Relaxed surfaces of Bi2Mn2O7 (Fd-3m)

Miller indices refer to the conventional cell with roughly a = 10.1 Å. A slab's termination, or an adsorbate's site, needn't be the most stable one. Unless it was free, the lattice is the bulk crystal's, which may come from another functional.

A (110) slab (16 Bi, 16 Mn and 56 O atoms, net moment 1.8 μB), relaxed in r2SCAN+U with the first 30 atoms held:
88
Lattice="7.176 0 0 0 10.1499 0 0 0 27.4034" pbc="T T F"
Bi 3.588 0.002 11.202
Bi 0 5.077 11.205
Mn 3.588 5.073 11.202
Mn 0 10.148 11.204
O 2.179 6.344 11.589
O 4.997 6.344 11.589
O 1.415 8.881 11.583
O 5.761 8.881 11.583
O 0 0.724 12.997
O 3.588 1.269 12.997
Bi 1.792 2.535 12.997
Bi 5.384 2.535 12.997
O 0 3.806 12.997
O 3.588 4.338 12.997
O 0 6.889 12.997
Mn 1.793 7.615 12.997
Mn 5.383 7.615 12.997
O 3.588 8.349 12.997
O 2.179 6.344 14.406
O 4.997 6.344 14.406
O 1.415 8.881 14.412
O 5.761 8.881 14.412
Bi 3.588 0.002 14.793
Bi 0 5.077 14.79
Mn 3.588 5.073 14.792
Mn 0 10.148 14.79
O 1.409 1.269 15.177
O 5.767 1.269 15.177
O 2.173 3.806 15.171
O 5.003 3.806 15.171
O 2.253 6.155 7.257
O 4.923 6.155 7.257
O 1.329 9.064 7.252
O 5.847 9.064 7.252
Bi 0 4.557 7.543
Bi 3.588 0.531 7.554
Mn 3.588 5.061 7.88
Mn 0 10.146 7.881
O 1.422 1.269 8.139
O 5.754 1.269 8.139
O 2.167 3.784 8.11
O 5.009 3.784 8.11
Bi 1.796 7.61 8.792
Bi 5.38 7.61 8.792
O 0 6.122 8.962
O 3.588 9.113 8.963
O 3.588 1.815 9.403
Mn 1.793 2.54 9.446
Mn 5.383 2.54 9.446
O 0 3.275 9.395
O 3.588 5.854 9.478
O 0 9.355 9.477
O 1.415 1.286 10.878
O 5.761 1.286 10.878
O 2.166 3.791 10.88
O 5.01 3.791 10.88
Bi 1.792 7.611 16.363
Bi 5.384 7.611 16.363
O 3.588 1.829 16.47
Mn 1.798 2.539 16.514
Mn 5.378 2.539 16.514
O 0 3.255 16.473
O 3.588 5.789 16.584
O 0 9.422 16.572
O 0 6.313 16.707
O 3.588 8.901 16.695
O 1.422 1.357 17.967
O 5.754 1.357 17.967
O 2.163 3.714 17.965
O 5.013 3.714 17.965
Mn 0 0.15 18.381
Mn 3.588 4.903 18.393
Bi 0 5.165 18.638
Bi 3.588 10.029 18.636
O 2.179 6.033 18.926
O 4.997 6.033 18.926
O 1.42 9.132 18.861
O 5.756 9.132 18.861
Mn 1.793 7.598 19.842
Mn 5.383 7.598 19.842
Bi 1.794 2.516 19.902
Bi 5.382 2.516 19.902
O 0 0.993 20.046
O 3.588 4.012 20.042
O 3.588 8.203 20.046
O 0 7.002 20.052
O 3.588 1.335 20.436
O 0 3.695 20.421

A (110) slab (16 Bi, 16 Mn and 56 O atoms), relaxed in r2SCAN+U with the first 40 atoms held:
88
Lattice="7.176 0 0 0 10.1499 0 0 0 29.5828" pbc="T T F"
O 2.179 6.344 11.589
O 4.997 6.344 11.589
O 1.415 8.881 11.583
O 5.761 8.881 11.583
O 0 0.724 12.997
O 3.588 1.269 12.997
Bi 1.792 2.535 12.997
Bi 5.384 2.535 12.997
O 0 3.806 12.997
O 3.588 4.338 12.997
O 0 6.889 12.997
Mn 1.793 7.615 12.997
Mn 5.383 7.615 12.997
O 3.588 8.349 12.997
O 2.179 6.344 14.406
O 4.997 6.344 14.406
O 1.415 8.881 14.412
O 5.761 8.881 14.412
Bi 3.588 0.002 14.793
Bi 0 5.077 14.79
Mn 3.588 5.073 14.792
Mn 0 10.148 14.79
O 1.409 1.269 15.177
O 5.767 1.269 15.177
O 2.173 3.806 15.171
O 5.003 3.806 15.171
O 3.588 1.814 16.585
Mn 1.795 2.54 16.585
Mn 5.381 2.54 16.585
O 0 3.274 16.585
O 3.588 5.799 16.585
O 0 6.344 16.585
Bi 1.796 7.61 16.585
Bi 5.38 7.61 16.585
O 3.588 8.881 16.585
O 0 9.413 16.585
O 1.409 1.269 17.994
O 5.767 1.269 17.994
O 2.173 3.806 18
O 5.003 3.806 18
O 2.225 6.261 7.405
O 4.951 6.261 7.405
Bi 0 4.588 7.605
Mn 3.588 5.191 7.913
O 2.175 3.807 8.167
O 5.001 3.807 8.167
O 0 6.001 9.129
O 3.588 8.915 9.081
O 0 3.051 9.205
Bi 1.811 7.629 9.201
Bi 5.365 7.629 9.201
O 0 9.256 9.429
O 3.588 1.959 9.553
Mn 1.874 2.674 9.569
Mn 5.302 2.674 9.569
O 3.588 5.911 9.563
O 1.437 1.232 10.743
O 5.738 1.232 10.743
O 2.13 3.858 10.907
O 5.046 3.858 10.907
Bi 3.588 0.033 10.962
Mn 0 10.042 11.134
Mn 3.588 5.125 11.295
Bi 0 5.303 11.287
Mn 0 0.05 18.288
Bi 3.588 0.228 18.296
Mn 3.588 4.967 18.449
Bi 0 5.108 18.621
O 1.458 8.933 18.676
O 5.718 8.933 18.676
O 2.151 6.307 18.84
O 5.025 6.307 18.84
O 0 0.836 20.02
O 0 7.034 20.029
Mn 1.714 7.748 20.013
Mn 5.462 7.748 20.013
O 3.588 4.181 20.154
Bi 1.777 2.554 20.382
Bi 5.399 2.554 20.382
O 3.588 8.126 20.378
O 3.588 0.926 20.454
O 0 3.84 20.502
O 1.413 8.882 21.416
O 5.763 8.882 21.416
Mn 0 0.116 21.67
Bi 3.588 9.662 21.978
O 1.363 1.186 22.178
O 5.813 1.186 22.178

A (111) slab (16 Bi, 16 Mn and 56 O atoms), relaxed in r2SCAN+U with the first 36 atoms held:
88
Lattice="7.176 0 0 0 12.4304 0 0 0 24.7191" pbc="T T F"
Bi 0 0.002 10.585
Mn 3.588 0 10.58
Bi 1.796 3.107 10.581
Bi 5.38 3.107 10.581
Mn 0 6.215 10.58
Bi 3.588 6.217 10.585
Bi 1.792 9.322 10.581
Bi 5.384 9.322 10.581
O 3.588 4.145 11.315
O 0 10.36 11.315
O 2.179 0.815 11.63
O 4.997 0.815 11.63
O 0 4.579 11.622
O 1.409 7.03 11.63
O 5.767 7.03 11.63
O 3.588 10.795 11.622
O 0 0.447 13.094
O 1.415 2.89 13.089
O 5.761 2.89 13.089
O 3.588 6.662 13.094
O 2.173 9.105 13.089
O 5.003 9.105 13.089
Mn 1.793 1.039 13.514
Mn 5.383 1.039 13.514
Mn 0 4.143 13.512
Bi 3.588 4.148 13.512
Mn 1.795 7.255 13.514
Mn 5.381 7.255 13.514
Bi 0 10.363 13.512
Mn 3.588 10.358 13.512
O 3.588 1.639 13.937
O 1.409 5.404 13.93
O 5.767 5.404 13.93
O 0 7.854 13.937
O 2.179 11.619 13.93
O 4.997 11.619 13.93
O 2.158 0.821 7.293
O 5.018 0.821 7.293
Bi 0 1.871 7.327
O 0 4.72 7.333
O 1.43 7.036 7.293
O 5.746 7.036 7.293
Bi 3.588 8.086 7.327
O 3.588 10.935 7.333
Mn 3.588 2.106 7.694
Mn 0 8.321 7.694
Mn 1.699 5.257 7.79
Mn 5.477 5.257 7.79
O 3.588 5.814 7.841
Mn 1.889 11.472 7.79
Mn 5.287 11.472 7.79
O 0 12.029 7.841
O 2.168 3.408 7.896
O 5.008 3.408 7.896
O 1.42 9.623 7.896
O 5.756 9.623 7.896
O 0 2.028 9.408
O 3.588 8.243 9.408
O 1.467 5.4 9.588
O 5.709 5.4 9.588
O 2.121 11.615 9.588
O 5.055 11.615 9.588
O 3.588 1.68 9.681
O 0 7.895 9.681
O 1.455 1.215 15.321
O 5.721 1.215 15.321
O 0 3.725 15.308
O 2.133 7.43 15.321
O 5.043 7.43 15.321
O 3.588 9.94 15.308
O 3.588 4.236 15.713
O 0 10.451 15.713
Mn 0 2.09 16.364
Mn 3.588 8.305 16.364
Bi 3.588 2.167 16.534
Bi 1.787 5.394 16.462
Bi 5.389 5.394 16.462
Bi 0 8.383 16.534
Bi 1.801 11.609 16.462
Bi 5.375 11.609 16.462
O 0 0.389 17.259
O 1.504 2.846 17.272
O 5.672 2.846 17.272
O 3.588 6.604 17.259
O 2.084 9.061 17.272
O 5.092 9.061 17.272
O 3.588 0.245 17.402
O 0 6.46 17.402

A (210) slab (24 Bi, 24 Mn and 84 O atoms, net moment 2 μB), relaxed in r2SCAN+U with the first 48 atoms held:
132
Lattice="10.1483 0 0 5.0742 11.3476 0 0 0 27.8379" pbc="T T F"
O 6.343 1.227 11.531
O 3.806 7.377 11.769
O 6.879 7.377 11.769
O 10.88 7.377 11.769
O 1.269 2.179 12.007
O 8.88 1.463 12.248
Mn 7.612 0.002 12.338
Bi 5.073 5.673 12.334
Mn 10.148 5.677 12.336
Bi 7.612 11.346 12.336
O 11.417 9.89 12.416
O 8.88 9.159 12.659
O 3.261 3.972 12.903
O 6.343 3.972 12.903
O 9.425 3.972 12.903
O 13.954 10.134 13.147
O 6.343 9.402 13.391
Bi 5.073 2.272 13.473
Mn 10.148 2.268 13.47
Mn 7.612 7.942 13.469
Bi 12.687 7.947 13.471
O 8.88 6.482 13.558
O 11.417 5.766 13.8
O 0.732 0.568 14.038
O 3.806 0.568 14.038
O 6.879 0.568 14.038
O 6.343 6.718 14.276
O 3.806 6.002 14.518
Mn 2.538 4.542 14.607
Bi 7.612 4.537 14.605
Mn 5.073 10.216 14.606
Bi 10.147 10.212 14.603
O 11.417 3.082 14.685
O 8.88 2.35 14.929
O 4.351 8.512 15.173
O 8.335 8.512 15.173
O 11.417 8.512 15.173
O 3.806 3.326 15.416
Bi 2.538 1.139 15.74
Mn 7.612 1.134 15.738
O 6.343 2.594 15.66
Mn 5.073 6.807 15.739
Bi 10.147 6.811 15.742
O 13.954 11.021 15.827
O 6.343 10.305 16.069
O 5.806 5.108 16.307
O 8.88 5.108 16.307
O 11.953 5.108 16.307
O 8.855 9.197 6.976
O 5.672 9.144 7.096
O 11.936 9.576 7.458
O 6.211 4.301 7.607
Bi 6.812 2.251 7.69
O 1.356 1.089 7.816
O 3.737 3.618 7.893
O 11.069 6.62 8.134
Mn 5.054 7.941 8.143
Bi 10.293 8.51 8.136
Bi 7.245 10.273 8.185
O 13.887 11.322 8.189
Mn 2.744 2.266 8.301
O 8.231 6.315 8.439
O 4.374 6.23 8.488
O 3.811 0.953 8.735
Bi 9.754 4.968 8.828
O 8.456 2.922 8.855
Mn 5.045 4.516 8.927
O 6.35 0.374 9.024
Mn 12.66 10.306 8.994
O 13.929 8.685 9.191
O 6.371 8.103 9.35
Bi 10.031 1.142 9.526
O 5.72 2.775 9.576
O 1.779 2.893 9.616
Bi 12.783 6.587 9.939
O 11.385 9.086 9.878
O 8.965 8.29 9.963
Mn 7.612 6.813 10.083
Mn 5.034 1.037 10.18
O 6.358 5.336 10.237
O 6.335 10.858 10.256
O 3.766 4.635 10.487
O 13.433 10.787 10.713
O 8.935 5.59 10.817
O 9.442 10.798 10.843
Bi 7.585 3.255 11.067
O 11.399 4.872 11.166
Bi 5.058 9.245 11.192
Mn 2.477 3.417 11.284
Mn 10.133 9.077 11.269
O 3.784 1.923 11.4
O 11.439 11.243 16.491
Bi 10.243 3.383 16.691
O 8.862 10.591 16.741
Mn 5.085 3.45 16.809
Mn 7.569 9.08 16.783
Bi 12.82 9.271 16.766
O 6.266 7.663 16.97
O 3.795 6.933 17.204
O 8.399 1.762 17.386
O 4.303 1.731 17.454
O 8.849 7.885 17.617
O 1.392 1.647 17.776
Mn 5.122 0.05 17.896
O 11.346 7.018 17.94
O 3.859 4.245 18.015
Mn 12.656 5.653 17.997
Bi 7.735 5.816 18.236
O 6.195 3.469 18.41
O 6.828 9.614 18.512
O 10.851 9.712 18.508
Bi 10.009 0.12 18.666
Mn 7.619 2.248 18.922
O 11.643 4.308 18.855
O 6.409 0.799 19.045
Bi 4.868 7.731 18.972
O 8.619 3.832 19.124
Mn 10.113 7.957 19.136
Bi 2.768 2.03 19.247
O 13.672 9.678 19.299
O 3.943 0.125 19.389
O 3.41 6.135 19.627
O 9.308 6.407 19.719
Mn 7.832 10.208 19.803
O 8.8 1.346 19.942
Bi 4.837 4.487 19.942
O 6.13 6.086 19.872
Mn 10.159 4.7 19.984
O 1.516 0.277 20.166
O 8.842 8.919 20.25
Bi 11.915 10.162 20.357
O 11.337 8.129 20.451

A (211) slab (24 Bi, 24 Mn and 84 O atoms, net moment 0.2 μB), relaxed in r2SCAN+U with the first 54 atoms held:
132
Lattice="7.176 0 0 0 17.5783 0 0 0 28.1502" pbc="T T F"
O 0 1.041 11.809
O 0 14.232 11.82
O 2.173 8.368 12.192
O 5.003 8.368 12.192
O 2.179 12.768 12.188
O 4.997 12.768 12.188
Bi 1.792 5.86 12.409
Bi 5.384 5.86 12.409
Mn 1.793 14.652 12.413
Mn 5.383 14.652 12.413
O 1.409 3.349 12.633
O 5.767 3.349 12.633
O 1.415 16.538 12.63
O 5.761 16.538 12.63
O 3.588 10.673 13.001
O 3.588 15.076 13.012
Mn 0 0 13.445
Bi 3.588 0.005 13.447
O 0 6.594 13.447
Bi 0 8.791 13.449
Mn 3.588 8.79 13.444
O 0 10.988 13.447
O 3.588 2.514 13.892
O 3.588 6.901 13.881
O 1.409 1.049 14.26
O 5.767 1.049 14.26
O 1.415 14.228 14.263
O 5.761 14.228 14.263
Mn 1.795 2.933 14.484
Mn 5.381 2.933 14.484
Bi 1.796 11.719 14.48
Bi 5.38 11.719 14.48
O 2.173 4.819 14.701
O 5.003 4.819 14.701
O 2.179 9.209 14.705
O 4.997 9.209 14.705
O 0 3.357 15.084
O 0 16.533 15.073
Bi 0 5.864 15.519
Mn 3.588 5.859 15.517
O 3.588 12.453 15.518
Mn 0 14.65 15.516
Bi 3.588 14.651 15.521
O 3.588 16.848 15.518
O 0 8.374 15.963
O 0 12.761 15.953
O 2.173 2.509 16.335
O 5.003 2.509 16.335
O 2.179 6.909 16.332
O 4.997 6.909 16.332
Bi 1.792 0.001 16.552
Bi 5.384 0.001 16.552
Mn 1.793 8.793 16.556
Mn 5.383 8.793 16.556
O 4.989 1.604 7.513
Mn 3.695 0.445 7.722
O 0.062 2.787 7.882
O 2.192 1.282 8.144
O 2.274 14.302 8.113
O 5.077 14.012 8.217
Bi 1.771 10.924 8.342
Bi 4.965 11.956 8.345
Mn 5.551 3.117 8.434
Mn 1.701 3.13 8.527
O 5.785 4.937 8.5
O 1.467 4.923 8.562
O 1.184 9.008 8.605
O 7.084 11.802 8.744
O 3.787 16.481 8.786
O 3.634 3.533 8.859
Bi 3.754 6.018 8.976
O 0.039 16.516 9.123
Bi 0.46 14.487 9.283
Mn 3.609 14.634 9.297
Mn 0.03 5.907 9.35
O 3.572 8.428 9.719
O 3.537 12.756 9.81
O 5.742 7.045 9.89
O 1.44 2.598 10.237
O 5.759 2.601 10.159
O 1.371 6.936 10.247
Bi 1.603 0.146 10.312
Bi 5.434 17.203 10.338
Mn 1.778 8.712 10.372
Mn 5.3 8.81 10.376
O 4.989 10.776 10.437
O 2.149 10.69 10.471
O 2.191 15.096 10.576
O 4.956 15.1 10.652
O 3.642 5.35 10.948
O 7.14 9.294 10.978
O 7.153 4.835 11.117
O 3.589 0.741 11.226
Bi 3.721 2.979 11.222
Bi 7.073 11.637 11.292
Mn 3.57 11.766 11.418
Mn 0.002 2.997 11.489
O 5.8 10.629 16.691
O 1.432 10.664 16.733
O 5.735 15.033 16.678
O 1.432 15.06 16.686
O 3.646 4.789 17.074
O 3.619 9.165 17.28
Mn 3.598 2.81 17.566
Bi 0.304 2.964 17.636
Mn 7.138 11.657 17.585
O 3.59 0.953 17.719
O 7.006 5.214 17.809
Bi 3.375 11.793 17.883
O 0.012 0.776 18.1
O 3.562 14.211 18.119
O 5.748 8.31 18.336
O 1.364 8.399 18.343
O 5.71 12.739 18.264
O 1.419 12.766 18.273
Mn 5.475 14.534 18.383
Mn 1.684 14.595 18.398
Bi 5.012 5.442 18.593
O 2.139 3.207 18.731
O 4.968 3.306 18.78
O 1.853 16.369 18.813
O 5.303 16.354 18.781
Bi 1.596 6.338 19.005
O 0.012 10.62 19.055
O 7.166 14.754 19.148
Mn 7.031 8.88 19.478
Bi 4.023 8.993 19.562
Bi 7.141 16.952 19.718
O 3.077 10.712 19.834
O 3.387 7.174 20.038
O 0.209 7.243 20.26
O 5.704 9.229 20.693
